Relaxed structures: I4/mmm NbGa3(001) on Fm-3m TiC(100)

5 cells of NbGa3(001) on 8 of TiC(100), with [2-10] along [001]; the film is strained by +2.4% and +2.4% in the plane and −1.1% along its normal. The learned potential PET-MAD placed the film on the substrate, for up to three pairs of terminations. DFT then relaxed up to 6 Å on each side of the interface, with the rest of the substrate held and the rest of the film rigid, and the same atoms of each slab alone.

The interface (48 C, 45 Ga, 15 Nb and 48 Ti atoms), relaxed in r2SCAN+rVV10:
156
Lattice="6.1178 6.1178 0 -6.1178 6.1178 0 0 0 38.4" pbc="T T F"
C -0.001 0 7.271
C -3.06 3.059 7.271
C -0.001 3.059 7.271
C 3.058 3.059 7.271
C -3.06 6.118 7.271
C -0.001 6.118 7.271
C 3.058 6.118 7.271
C -0.001 9.177 7.271
Ti -1.531 1.53 7.372
Ti 1.528 1.53 7.372
Ti -4.59 4.589 7.372
Ti -1.531 4.589 7.372
Ti 1.528 4.589 7.372
Ti 4.587 4.589 7.372
Ti -1.531 7.648 7.372
Ti 1.528 7.648 7.372
C 1.528 1.529 9.445
C -1.531 4.588 9.445
C 1.528 4.588 9.445
C 4.587 4.588 9.445
C -1.531 7.647 9.445
C 1.528 7.647 9.445
C 4.587 7.647 9.445
C 1.528 10.706 9.445
Ti -0.001 0.002 9.461
Ti -3.06 3.061 9.461
Ti -0.001 3.061 9.461
Ti 3.058 3.061 9.461
Ti -3.06 6.12 9.461
Ti -0.001 6.12 9.461
Ti 3.058 6.12 9.461
Ti -0.001 9.178 9.461
C 0 -0.001 11.598
Ti -1.53 1.532 11.606
Ti 1.528 1.532 11.606
C -3.059 3.058 11.598
C 0 3.058 11.598
C 3.059 3.058 11.598
Ti -4.589 4.591 11.606
Ti -1.53 4.591 11.606
Ti 1.528 4.591 11.606
Ti 4.587 4.591 11.606
C -3.059 6.117 11.598
C 0 6.117 11.598
C 3.058 6.117 11.598
Ti -1.53 7.65 11.606
Ti 1.528 7.649 11.606
C 0 9.176 11.598
Ti -0.003 0.003 13.742
Ti -3.054 3.069 13.747
Ti -0.011 3.066 13.748
C 4.587 4.589 13.746
Ti -3.049 6.113 13.747
Ti -0.006 6.109 13.749
Ti 3.055 6.116 13.743
Ti -3.057 9.176 13.743
Ti 0.001 9.179 13.743
C 1.529 1.531 13.783
C -4.584 4.597 13.772
C -1.53 4.59 13.782
C 1.523 4.582 13.772
C -1.523 7.643 13.772
C 1.529 7.648 13.782
C 4.58 7.654 13.772
Ti 1.529 1.53 15.84
Ti 4.588 4.589 15.85
Ti 1.529 7.648 15.845
C -0.009 0.03 15.91
Ti -4.586 4.613 15.892
Ti -1.53 4.59 15.92
Ti 1.525 4.564 15.898
C 3.03 6.11 15.911
Ti -1.505 7.645 15.895
Ti 4.564 7.652 15.893
C -3.051 9.148 15.911
C 0.028 9.186 15.911
C 0.001 3.051 15.953
C -3.061 6.126 15.952
C 0.007 6.12 15.955
C 3.051 9.177 15.951
C 4.588 4.591 17.929
Ti -3.05 3.061 18.013
Ti -0.004 3.067 18.019
Ti 3.027 6.02 17.969
Ti -3.058 6.108 18.013
Ti -0.007 6.116 18.021
Ti 6.017 6.15 17.97
Ti -2.959 9.146 17.973
Ti 0.031 9.279 17.972
C 1.55 4.5 18.188
C -1.53 4.59 18.191
C -4.611 4.676 18.195
C 4.5 7.628 18.194
C -1.444 7.67 18.198
C 1.53 1.529 18.53
C 1.531 7.649 18.516
Ga 4.58 4.601 19.971
Nb 1.986 3.461 20.36
Nb -1.543 4.601 20.404
Nb -5.066 5.751 20.367
Ga -2.802 7.138 20.447
Nb 3.43 7.189 20.362
Nb -0.395 8.13 20.367
Ga -0.286 2.077 20.476
Ga 0.983 5.863 20.487
Ga 2.046 9.461 20.451
Ga -3.387 5.187 22.549
Ga 2.791 5.237 22.542
Ga 5.211 6.387 22.54
Ga -2.177 8.935 22.539
Ga 0.244 10.085 22.539
Ga 1.521 1.544 22.603
Ga -2.131 2.757 22.551
Ga 0.3 4.016 22.555
Ga -0.963 6.447 22.551
Ga 1.516 7.664 22.605
Nb -0.317 2.154 24.704
Ga 2.13 3.386 24.734
Ga -1.543 4.603 24.742
Nb 4.576 4.602 24.703
Ga -5.215 5.819 24.734
Nb 0.906 5.828 24.705
Ga 3.359 7.048 24.735
Nb -2.768 7.051 24.703
Ga -0.326 8.275 24.734
Nb 2.128 9.494 24.703
Ga 1.515 1.544 26.886
Ga -2.156 2.768 26.886
Ga 0.293 3.993 26.885
Ga -3.378 5.216 26.885
Ga 2.739 5.215 26.886
Ga -0.932 6.439 26.886
Ga 5.187 6.44 26.885
Ga 1.516 7.663 26.885
Ga -2.154 8.887 26.885
Ga 0.291 10.109 26.886
Nb 2.127 3.376 28.979
Nb -1.543 4.599 28.979
Nb -5.214 5.823 28.979
Nb 3.351 7.046 28.979
Nb -0.32 8.27 28.979
Ga -0.318 2.153 29.063
Ga 4.576 4.601 29.063
Ga 0.905 5.824 29.063
Ga -2.765 7.048 29.063
Ga 2.129 9.495 29.063
Ga 1.517 1.545 31.21
Ga -2.154 2.768 31.21
Ga 0.287 3.997 31.218
Ga -3.384 5.22 31.218
Ga 2.74 5.215 31.21
Ga -0.93 6.439 31.21
Ga 5.181 6.444 31.218
Ga 1.51 7.667 31.218
Ga -2.16 8.891 31.218
Ga 0.293 10.11 31.21

The strained slab of I4/mmm NbGa3(001) alone (45 Ga and 15 Nb atoms), relaxed in r2SCAN+rVV10:
60
Lattice="6.1178 6.1178 0 -6.1178 6.1178 0 0 0 25.6" pbc="T T F"
Ga -0.317 2.157 7.267
Ga 4.571 4.606 7.267
Ga 0.903 5.822 7.285
Ga -2.766 7.045 7.266
Ga 2.121 9.494 7.266
Nb 2.132 3.37 7.703
Nb -1.554 4.596 7.703
Nb -5.216 5.826 7.704
Nb 3.357 7.056 7.703
Nb -0.328 8.282 7.703
Ga 1.519 1.543 9.73
Ga -2.157 2.768 9.731
Ga 0.29 3.991 9.732
Ga -3.382 5.209 9.73
Ga 2.738 5.215 9.732
Ga -0.934 6.439 9.732
Ga 5.186 6.444 9.73
Ga 1.514 7.663 9.732
Ga -2.157 8.886 9.731
Ga 0.285 10.111 9.73
Ga 2.125 3.379 11.873
Ga -1.545 4.603 11.873
Ga -5.216 5.826 11.87
Ga 3.349 7.049 11.872
Ga -0.321 8.273 11.872
Nb -0.322 2.156 11.96
Nb 4.572 4.602 11.96
Nb 0.902 5.826 11.96
Nb -2.768 7.05 11.96
Nb 2.126 9.496 11.96
Ga 1.512 1.545 14.112
Ga -2.159 2.769 14.112
Ga 0.29 3.993 14.112
Ga -3.381 5.217 14.112
Ga 2.736 5.216 14.112
Ga -0.935 6.439 14.112
Ga 5.184 6.441 14.112
Ga 1.514 7.664 14.112
Ga -2.157 8.888 14.112
Ga 0.289 10.11 14.112
Nb 2.125 3.376 16.205
Nb -1.546 4.6 16.205
Nb -5.217 5.824 16.205
Nb 3.348 7.047 16.205
Nb -0.322 8.271 16.205
Ga -0.321 2.154 16.289
Ga 4.573 4.601 16.289
Ga 0.902 5.825 16.289
Ga -2.768 7.048 16.289
Ga 2.126 9.495 16.289
Ga 1.514 1.546 18.436
Ga -2.157 2.769 18.436
Ga 0.284 3.997 18.445
Ga -3.387 5.221 18.445
Ga 2.737 5.216 18.436
Ga -0.933 6.44 18.436
Ga 5.178 6.444 18.445
Ga 1.508 7.668 18.445
Ga -2.163 8.892 18.445
Ga 0.29 10.111 18.436

The interface (48 C, 45 Ga, 15 Nb and 48 Ti atoms), relaxed in r2SCAN+rVV10:
156
Lattice="6.1178 6.1178 0 -6.1178 6.1178 0 0 0 38.4" pbc="T T F"
C -0.001 0 7.139
C -3.06 3.059 7.139
C -0.001 3.059 7.139
C 3.058 3.059 7.139
C -3.06 6.118 7.139
C -0.001 6.118 7.139
C 3.058 6.118 7.139
C -0.001 9.177 7.139
Ti -1.531 1.53 7.24
Ti 1.528 1.53 7.24
Ti -4.59 4.589 7.24
Ti -1.531 4.589 7.24
Ti 1.528 4.589 7.24
Ti 4.587 4.589 7.24
Ti -1.531 7.648 7.24
Ti 1.528 7.648 7.24
Ti -0.001 0.002 9.329
C 1.528 1.529 9.312
Ti -3.06 3.061 9.329
Ti -0.001 3.061 9.329
Ti 3.058 3.061 9.329
C -1.531 4.588 9.312
C 1.528 4.588 9.312
C 4.587 4.588 9.312
Ti -3.06 6.12 9.329
Ti -0.001 6.12 9.329
Ti 3.058 6.12 9.329
C -1.531 7.647 9.312
C 1.528 7.647 9.312
C 4.587 7.647 9.312
Ti -0.001 9.178 9.329
C 1.528 10.706 9.312
C 0 -0.001 11.466
Ti -1.53 1.532 11.473
Ti 1.528 1.532 11.473
C -3.059 3.058 11.466
C 0 3.058 11.466
C 3.059 3.058 11.466
Ti -4.589 4.591 11.473
Ti -1.53 4.591 11.473
Ti 1.528 4.591 11.473
Ti 4.587 4.591 11.473
C -3.059 6.117 11.466
C 0 6.117 11.466
C 3.058 6.117 11.466
Ti -1.53 7.65 11.473
Ti 1.528 7.649 11.473
C 0 9.176 11.466
Ti -0.001 0.001 13.611
C -1.525 1.533 13.645
C 1.529 1.529 13.64
Ti -3.06 3.06 13.617
Ti -0.001 3.061 13.609
Ti 3.058 3.06 13.614
C -1.533 4.595 13.645
C 1.527 4.589 13.64
C 4.587 4.591 13.64
Ti -3.062 6.119 13.609
Ti -0.001 6.119 13.611
Ti 3.06 6.118 13.61
C -1.529 7.648 13.64
C 1.531 7.642 13.645
Ti -0.001 9.175 13.61
C 1.523 10.705 13.645
Ti -1.528 1.542 15.748
Ti -1.542 4.591 15.748
Ti 1.527 4.587 15.747
Ti 4.585 4.59 15.747
Ti -4.587 7.646 15.747
Ti 1.54 7.645 15.748
Ti -1.529 7.65 15.747
Ti 1.526 10.695 15.748
C -0.001 0.001 15.812
C -3.06 3.059 15.817
C -0.006 3.066 15.796
C 3.058 3.059 15.798
C -3.067 6.113 15.796
C -0.001 6.118 15.812
C 3.065 6.124 15.796
C 0.004 9.171 15.796
Ti 0.005 3.076 17.823
Ti -3.076 6.124 17.823
Ti 3.075 6.112 17.823
Ti -0.007 9.161 17.822
Ti -0.001 0 17.868
Ti -3.06 3.059 17.884
Ti 3.058 3.06 17.864
Ti -0.001 6.119 17.868
C 1.515 4.572 18.008
C 4.571 4.602 18.009
C -4.573 7.634 18.009
C -1.517 7.665 18.009
C -1.491 1.572 18.065
C -1.573 4.628 18.066
C 1.57 7.609 18.065
C 1.489 10.665 18.066
Ga -1.23 2.255 20.099
Ga 1.333 3.944 20.07
Ga 3.942 4.781 20.069
Ga -2.26 4.887 20.099
Ga 2.256 7.343 20.099
Ga -3.95 7.452 20.068
Ga -1.338 8.287 20.068
Ga 1.227 9.975 20.099
Ga -0.002 6.115 20.566
Ga 6.115 6.114 20.566
Nb 3.056 9.173 22.065
Nb 0.612 1.872 22.305
Ga 3.056 3.056 22.289
Nb 1.873 5.5 22.306
Nb -1.88 6.729 22.303
Nb -0.616 10.354 22.303
Ga -0.62 4.279 22.459
Ga -4.285 5.497 22.459
Ga 4.28 6.731 22.46
Ga 0.614 7.949 22.461
Ga -1.223 2.442 24.524
Ga 1.238 3.667 24.51
Ga -2.448 4.894 24.524
Ga 3.67 4.874 24.509
Ga -0.003 6.114 24.522
Ga 2.443 7.334 24.525
Ga -3.674 7.354 24.51
Ga -1.243 8.56 24.509
Ga 1.218 9.786 24.524
Ga -0.003 12.231 24.522
Nb 3.056 3.055 26.598
Nb -0.615 4.278 26.598
Nb -4.285 5.502 26.598
Nb 4.28 6.726 26.598
Nb 0.609 7.949 26.598
Ga 0.61 1.831 26.748
Ga 1.833 5.502 26.748
Ga -1.837 6.726 26.748
Ga 3.057 9.173 26.748
Ga -0.614 10.396 26.748
Ga -1.225 2.443 28.854
Ga 1.222 3.665 28.855
Ga -2.448 4.889 28.855
Ga 3.669 4.89 28.854
Ga -0.002 6.114 28.854
Ga -3.672 7.337 28.854
Ga 2.446 7.336 28.855
Ga -1.225 8.559 28.855
Ga 1.222 9.785 28.854
Ga -0.001 12.23 28.855
Nb 0.607 1.829 30.851
Nb 1.831 5.499 30.851
Nb -1.84 6.723 30.851
Nb 3.054 9.17 30.851
Nb -0.616 10.393 30.851
Ga -0.613 4.269 31.387
Ga -4.284 5.493 31.387
Ga 4.281 6.717 31.387
Ga 0.61 7.94 31.387
Ga -3.06 9.164 31.387

The strained slab of I4/mmm NbGa3(001) alone (45 Ga and 15 Nb atoms), relaxed in r2SCAN+rVV10:
60
Lattice="6.1178 6.1178 0 -6.1178 6.1178 0 0 0 25.6" pbc="T T F"
Ga -1.226 2.446 7.103
Ga 1.221 3.669 7.104
Ga -2.45 4.893 7.104
Ga 3.668 4.893 7.103
Ga -0.003 6.117 7.103
Ga 6.115 6.116 7.104
Ga -3.673 7.34 7.103
Ga 2.444 7.34 7.104
Ga -1.226 8.563 7.104
Ga 1.221 9.787 7.103
Ga 3.056 3.057 9.243
Ga -0.615 4.281 9.243
Ga -4.285 5.504 9.243
Ga 4.28 6.728 9.243
Ga 0.609 7.951 9.243
Nb 0.609 1.833 9.325
Nb 1.832 5.504 9.325
Nb -1.838 6.728 9.325
Nb 3.056 9.175 9.325
Nb -0.615 10.398 9.325
Ga -1.226 2.445 11.49
Ga 1.221 3.669 11.49
Ga -2.45 4.893 11.49
Ga 3.668 4.893 11.49
Ga -0.003 6.116 11.49
Ga 6.115 6.116 11.49
Ga -3.673 7.34 11.49
Ga 2.444 7.34 11.49
Ga -1.227 8.563 11.49
Ga 1.221 9.787 11.49
Nb 3.056 3.057 13.616
Nb -0.615 4.28 13.616
Nb -4.285 5.504 13.616
Nb 4.279 6.728 13.616
Nb 0.609 7.951 13.616
Ga 0.61 1.833 13.766
Ga 1.833 5.504 13.766
Ga -1.837 6.728 13.766
Ga 3.057 9.175 13.766
Ga -0.614 10.398 13.766
Ga -1.225 2.445 15.872
Ga 1.222 3.667 15.873
Ga -2.449 4.891 15.873
Ga 3.669 4.892 15.872
Ga -0.002 6.116 15.872
Ga -3.672 7.339 15.872
Ga 2.446 7.338 15.873
Ga -1.225 8.561 15.873
Ga 1.222 9.787 15.872
Ga -0.001 12.232 15.873
Nb 0.607 1.831 17.869
Nb 1.83 5.501 17.869
Nb -1.84 6.725 17.869
Nb 3.054 9.172 17.869
Nb -0.617 10.395 17.869
Ga -0.613 4.271 18.405
Ga -4.284 5.495 18.405
Ga 4.281 6.719 18.405
Ga 0.61 7.942 18.405
Ga -3.061 9.166 18.405
